Relaxed structures: Fd-3m Ge(111) on Fm-3m K2SnCl6(111)

3 cells of Ge(111) on 1 of K2SnCl6(111), with [11-2] along [10-1]; the film is strained by +0.8% and +0.8% in the plane and −0.4% along its normal. The learned potential PET-MAD placed the film on the substrate, for up to three pairs of terminations. DFT then relaxed up to 6 Å on each side of the interface, with the rest of the substrate held and the rest of the film rigid, and the same atoms of each slab alone.

The interface (Cl24Ge42H3K8Sn4), relaxed in r2SCAN+rVV10:
81
Lattice="6.9867 0 0 -3.4934 6.0507 0 0 0 60.48" pbc="T T F"
Cl 1.737 1.013 7.439
Cl 5.242 1 7.446
Cl 3.498 4.041 7.434
K 0 4.032 7.756
Sn -3.492 6.048 8.802
Cl -0.003 1.97 10.262
K 3.493 2.018 10.309
Cl -1.781 5.066 10.26
Cl 1.79 5.059 10.259
K 0 0 13.13
Cl 3.493 0.028 13.15
Cl 1.77 3.012 13.15
Cl 5.216 3.012 13.15
Sn 3.493 2.017 14.556
Cl 1.77 1.022 15.963
Cl 5.216 1.022 15.963
K 0 4.034 15.982
Cl 3.493 4.006 15.963
K 3.493 2.017 18.835
Cl 0 2.044 18.854
Cl -1.723 5.029 18.854
Cl 1.723 5.029 18.854
Sn 0 4.034 20.261
K 0 0 21.687
Cl -1.723 3.039 21.668
Cl 1.723 3.039 21.668
Cl 0 6.023 21.668
K -0.007 3.816 24.345
Cl 1.383 0.956 24.55
Cl 4.977 0.51 24.744
Cl 3.785 3.762 24.851
Sn 3.268 5.741 26.253
K 3.085 1.639 26.963
Cl 1.261 4.136 27.384
Cl 5.515 1.766 29.053
Cl -1.648 5.666 29.095
Ge 1.974 3.71 30.787
Ge 5.462 1.707 31.264
Ge -1.527 5.723 31.296
Ge 0.851 1.777 31.909
Ge 4.193 3.708 31.929
Ge 0.862 5.637 31.885
Ge 0.821 1.716 34.374
Ge 4.287 3.712 34.388
Ge 0.823 5.718 34.36
Ge 3.143 1.683 35.187
Ge -0.358 3.715 35.185
Ge 3.142 5.736 35.185
Ge 3.143 1.703 37.64
Ge -0.35 3.72 37.64
Ge 3.143 5.737 37.64
Ge 5.472 1.703 38.443
Ge 1.978 3.72 38.443
Ge -1.515 5.737 38.443
Ge 5.472 1.703 40.896
Ge 1.979 3.72 40.896
Ge -1.515 5.737 40.896
Ge 0.814 1.703 41.698
Ge 4.307 3.72 41.698
Ge 0.814 5.737 41.698
Ge 0.814 1.703 44.151
Ge 4.307 3.72 44.151
Ge 0.814 5.737 44.151
Ge 3.143 1.703 44.954
Ge -0.351 3.72 44.954
Ge 3.143 5.737 44.954
Ge 3.149 1.704 47.404
Ge -0.344 3.721 47.404
Ge 3.149 5.738 47.404
Ge 5.479 1.704 48.211
Ge 1.985 3.721 48.211
Ge -1.508 5.738 48.211
Ge 5.478 1.706 50.657
Ge 1.985 3.723 50.657
Ge -1.508 5.74 50.657
Ge 0.821 1.706 51.42
Ge 4.314 3.723 51.42
Ge 0.821 5.74 51.42
H 0.824 1.707 52.962
H 4.317 3.724 52.962
H 0.823 5.74 52.962

The strained slab of Fd-3m Ge(111) alone (Ge42H3), relaxed in r2SCAN+rVV10:
45
Lattice="6.9867 0 0 -3.4934 6.0507 0 0 0 35.84" pbc="T T F"
Ge 5.512 1.665 6.757
Ge 2.019 3.681 7.657
Ge -1.473 5.698 7.663
Ge 0.698 1.666 8.014
Ge 4.427 3.546 8.015
Ge 0.935 5.835 8.016
Ge 0.859 1.667 10.511
Ge 4.353 3.683 10.511
Ge 0.861 5.702 10.511
Ge 3.182 1.668 11.314
Ge -0.301 3.691 11.313
Ge 3.193 5.695 11.315
Ge 3.19 1.669 13.778
Ge -0.304 3.686 13.778
Ge 3.19 5.703 13.778
Ge 5.518 1.669 14.581
Ge 2.025 3.686 14.581
Ge -1.468 5.703 14.581
Ge 5.519 1.669 17.033
Ge 2.025 3.686 17.033
Ge -1.468 5.703 17.033
Ge 0.861 1.669 17.836
Ge 4.354 3.686 17.836
Ge 0.861 5.703 17.836
Ge 0.861 1.669 20.288
Ge 4.354 3.686 20.288
Ge 0.861 5.703 20.288
Ge 3.189 1.669 21.091
Ge -0.304 3.686 21.091
Ge 3.189 5.703 21.091
Ge 3.196 1.67 23.541
Ge -0.297 3.687 23.541
Ge 3.196 5.704 23.541
Ge 5.525 1.67 24.348
Ge 2.032 3.687 24.348
Ge -1.461 5.704 24.348
Ge 5.525 1.672 26.795
Ge 2.032 3.689 26.795
Ge -1.462 5.706 26.795
Ge 0.867 1.673 27.557
Ge 4.361 3.689 27.557
Ge 0.867 5.706 27.557
H 0.87 1.673 29.1
H 4.364 3.69 29.1
H 0.87 5.707 29.1
